Relaxed surfaces of Ni13Pt2 (P-1)

Miller indices refer to the conventional cell with roughly a = 4.4 Å, b = 6.6 Å, c = 6.7 Å, alpha = 73.7°, beta = 76.7°, gamma = 89.2°. A slab's termination, or an adsorbate's site, needn't be the most stable one. Unless it was free, the lattice is the bulk crystal's, which may come from another functional.

A (12-1) slab (78 Ni and 12 Pt atoms, net moment 66.7 μB), relaxed in r2SCAN:
90
Lattice="8.7084 0 0 4.3401 9.8625 0 0 0 24.5316" pbc="T T F"
Pt 7.248 0.058 7.113
Pt 7.265 4.915 7.127
Ni 9.461 6.169 7.136
Ni 11.639 7.393 7.148
Ni 2.915 0.005 7.206
Ni 0.786 1.222 7.16
Ni 5.027 1.255 7.215
Ni 2.935 2.492 7.181
Ni 5.027 3.722 7.219
Ni 9.498 3.757 7.181
Ni 2.886 4.955 7.241
Ni 5.054 6.19 7.205
Ni 7.246 7.427 7.198
Ni 5.115 8.625 7.187
Ni 9.36 8.66 7.162
Ni 5.808 0.03 9.214
Ni 3.673 1.24 9.202
Ni 7.954 1.288 9.171
Ni 5.836 2.474 9.174
Pt 1.459 2.555 9.199
Ni 3.657 3.724 9.18
Ni 7.961 3.713 9.213
Ni 5.82 4.936 9.195
Ni 7.969 6.137 9.221
Ni 3.665 6.179 9.179
Pt 10.178 7.318 9.196
Ni 5.794 7.411 9.23
Ni 7.967 8.646 9.208
Ni 12.382 8.595 9.173
Ni 5.83 9.849 9.17
Ni 4.383 0.024 11.241
Ni 2.25 1.196 11.237
Ni 6.528 1.251 11.239
Ni 4.401 2.454 11.206
Ni 6.583 3.704 11.239
Ni 8.741 4.931 11.239
Pt 4.375 5.015 11.234
Ni 6.578 6.188 11.216
Ni 8.719 7.399 11.221
Ni 6.574 8.626 11.203
Pt 4.372 9.792 11.237
Ni 8.7 2.496 11.254
Ni 2.157 3.755 11.252
Ni 10.88 6.184 11.285
Ni 10.872 8.631 11.273
Ni 5.142 1.24 13.246
Ni 7.303 0.025 13.31
Ni 0.735 1.236 13.316
Pt 2.938 2.409 13.297
Ni 7.281 2.493 13.292
Ni 5.157 3.669 13.28
Ni 9.439 3.72 13.293
Ni 7.322 4.928 13.278
Ni 2.913 4.97 13.325
Ni 5.064 6.228 13.295
Ni 9.494 6.173 13.292
Ni 11.639 7.4 13.291
Pt 7.281 7.495 13.294
Ni 5.079 8.661 13.329
Ni 9.489 8.656 13.259
Ni 1.519 0.013 15.301
Pt 5.844 0.106 15.335
Ni 8.052 1.287 15.31
Ni 1.493 2.489 15.337
Ni 8.061 3.711 15.319
Pt 5.855 4.869 15.333
Ni 3.641 6.184 15.329
Ni 10.214 7.395 15.317
Ni 12.395 8.64 15.323
Ni 3.648 1.245 15.352
Ni 3.656 3.7 15.352
Ni 10.186 4.95 15.358
Ni 8.067 6.136 15.361
Ni 5.824 7.438 15.361
Ni 7.979 8.692 15.358
Ni 2.26 1.234 17.326
Ni 4.428 2.47 17.291
Ni 2.287 3.702 17.312
Ni 10.994 6.169 17.316
Ni 4.399 7.419 17.325
Ni 6.538 8.662 17.345
Ni 4.407 9.859 17.334
Ni 4.383 0.031 17.384
Ni 6.561 1.255 17.395
Pt 8.756 2.509 17.405
Ni 6.523 3.667 17.35
Ni 4.378 4.933 17.351
Ni 6.527 6.202 17.372
Pt 8.774 7.366 17.419
Ni 11.002 8.626 17.37

A (2-10) slab (78 Ni and 12 Pt atoms, net moment 66.7 μB), relaxed in r2SCAN:
90
Lattice="6.6273 0 0 1.9062 13.085 0 0 0 24.4644" pbc="T T F"
Pt 6.687 7.584 7.108
Ni 1.351 0.251 7.193
Ni 5.722 1.089 7.24
Ni 3.373 1.904 7.175
Ni 0.944 2.663 7.193
Ni 5.276 3.506 7.196
Pt 2.853 4.338 7.17
Ni 7.115 5.11 7.215
Ni 4.766 5.958 7.178
Ni 2.448 6.791 7.191
Ni 4.278 8.418 7.204
Ni 1.995 9.256 7.169
Ni 6.156 10.048 7.211
Ni 3.814 10.854 7.243
Ni 8.137 11.694 7.199
Pt 2.935 0.431 9.104
Ni 0.501 1.305 9.207
Ni 4.813 2.141 9.189
Ni 2.36 2.975 9.193
Ni 6.685 3.761 9.191
Ni 4.312 4.615 9.177
Ni 6.188 6.169 9.161
Ni 3.829 7.017 9.194
Ni 1.529 7.814 9.157
Ni 5.704 8.648 9.219
Ni 3.406 9.472 9.215
Ni 5.25 11.091 9.218
Ni 2.898 11.937 9.217
Ni 7.195 12.768 9.191
Pt 7.605 10.339 9.259
Ni 4.383 0.708 11.196
Ni 1.931 1.526 11.216
Ni 6.249 2.354 11.223
Ni 1.448 3.964 11.214
Ni 5.749 4.816 11.198
Ni 3.426 5.664 11.198
Pt 1.055 6.411 11.159
Ni 5.258 7.273 11.212
Ni 2.949 8.104 11.186
Ni 7.126 8.917 11.235
Ni 4.834 9.719 11.225
Ni 2.481 10.57 11.235
Ni 4.32 12.142 11.206
Ni 1.961 12.991 11.232
Pt 3.819 3.222 11.276
Ni 1.495 0.153 13.241
Ni 5.812 0.981 13.248
Ni 1.062 2.601 13.233
Ni 7.168 5.022 13.23
Ni 4.816 5.873 13.24
Ni 2.524 6.675 13.229
Pt 5.831 12.37 13.188
Ni 3.361 1.799 13.269
Ni 5.33 3.45 13.259
Ni 6.701 7.488 13.279
Ni 4.392 8.319 13.253
Pt 1.967 9.181 13.305
Ni 6.224 9.928 13.266
Ni 3.901 10.776 13.266
Ni 8.202 11.628 13.25
Ni 6.752 3.655 15.248
Ni 4.4 4.501 15.246
Pt 2.045 5.253 15.205
Ni 6.244 6.12 15.25
Ni 3.946 6.944 15.246
Ni 2.931 0.366 15.275
Ni 0.615 1.202 15.257
Ni 2.454 2.824 15.274
Ni 1.493 7.777 15.307
Ni 5.821 8.575 15.271
Ni 3.462 9.423 15.304
Ni 5.338 10.977 15.287
Ni 2.964 11.831 15.273
Ni 7.29 12.617 15.272
Pt 4.809 2.076 15.36
Ni 2.022 1.418 17.224
Ni 5.836 4.737 17.222
Ni 2.535 10.482 17.25
Ni 4.37 0.602 17.29
Ni 6.393 2.256 17.272
Ni 1.513 3.898 17.266
Ni 3.494 5.544 17.253
Ni 1.028 6.336 17.296
Ni 5.372 7.174 17.26
Ni 7.202 8.801 17.273
Ni 4.884 9.634 17.286
Pt 6.797 11.254 17.295
Ni 4.374 12.086 17.268
Ni 2.078 12.929 17.271
Pt 2.963 8.008 17.357

A (032) slab (78 Ni and 12 Pt atoms, net moment 66.5 μB), relaxed in r2SCAN:
90
Lattice="4.3298 0 0 0.0061 20.0267 0 0 0 24.488" pbc="T T F"
Pt 1.526 17.489 7.113
Ni 1.526 0.012 7.204
Ni 3.655 1.225 7.206
Ni 1.5 2.432 7.248
Ni 3.637 3.614 7.206
Ni 3.691 6.395 7.203
Ni 1.528 7.57 7.237
Ni 3.701 8.79 7.219
Ni 1.53 9.969 7.211
Ni 3.701 11.21 7.238
Pt 1.516 12.478 7.198
Ni 3.701 13.761 7.229
Ni 1.528 14.98 7.187
Ni 3.693 16.191 7.183
Ni 3.681 18.775 7.17
Pt 0.157 4.974 9.071
Ni 2.281 6.254 9.13
Ni 0.098 2.472 9.234
Ni 2.285 3.688 9.201
Ni 0.143 7.544 9.195
Ni 2.281 8.775 9.192
Ni 0.127 10.042 9.209
Ni 2.282 11.22 9.193
Ni 2.276 13.78 9.172
Ni 0.114 14.972 9.197
Ni 2.292 16.226 9.198
Ni 0.097 17.455 9.223
Ni 2.272 1.249 9.271
Ni 2.283 18.714 9.262
Pt 0.078 19.991 9.299
Ni 0.866 1.28 11.246
Ni 0.888 3.712 11.241
Ni 3.04 4.938 11.222
Ni 0.884 6.197 11.245
Ni 0.875 8.785 11.242
Ni 3.046 9.996 11.219
Ni 0.891 11.207 11.224
Pt 3.079 12.504 11.163
Ni 0.882 13.776 11.174
Ni 3.054 15.04 11.19
Ni 0.878 16.262 11.199
Ni 3.054 17.504 11.224
Ni 0.889 18.694 11.242
Ni 3.035 2.466 11.268
Pt 3.014 7.482 11.283
Ni 3.802 1.265 13.243
Ni 3.799 3.749 13.247
Ni 1.652 4.995 13.22
Ni 3.82 6.181 13.242
Ni 3.804 8.794 13.246
Ni 3.818 18.703 13.246
Pt 1.678 20.006 13.205
Ni 1.647 2.523 13.266
Ni 1.638 9.983 13.264
Ni 3.814 11.226 13.289
Ni 1.639 12.448 13.298
Ni 3.811 13.712 13.314
Pt 1.613 14.984 13.325
Ni 3.802 16.281 13.264
Ni 1.647 17.492 13.269
Ni 2.415 6.212 15.217
Pt 0.285 7.497 15.189
Ni 2.41 8.774 15.226
Ni 2.402 3.774 15.287
Ni 0.259 4.989 15.254
Ni 0.266 10.033 15.265
Ni 2.401 11.262 15.29
Ni 0.248 12.516 15.291
Ni 2.417 13.708 15.316
Ni 2.411 16.268 15.295
Ni 0.236 17.445 15.279
Ni 2.412 18.713 15.296
Ni 0.22 19.944 15.293
Ni 2.406 1.207 15.358
Pt 0.199 2.487 15.417
Ni 3.186 5.03 17.24
Ni 0.991 16.278 17.25
Ni 0.995 1.066 17.285
Ni 1.05 3.847 17.282
Ni 1.031 6.236 17.282
Ni 3.161 7.449 17.284
Ni 1.012 8.713 17.318
Ni 1 11.297 17.305
Ni 3.165 12.507 17.301
Ni 0.992 13.727 17.259
Pt 3.177 15.01 17.29
Ni 3.163 17.518 17.277
Ni 0.992 18.698 17.269
Ni 3.165 19.918 17.251
Pt 3.167 9.999 17.375
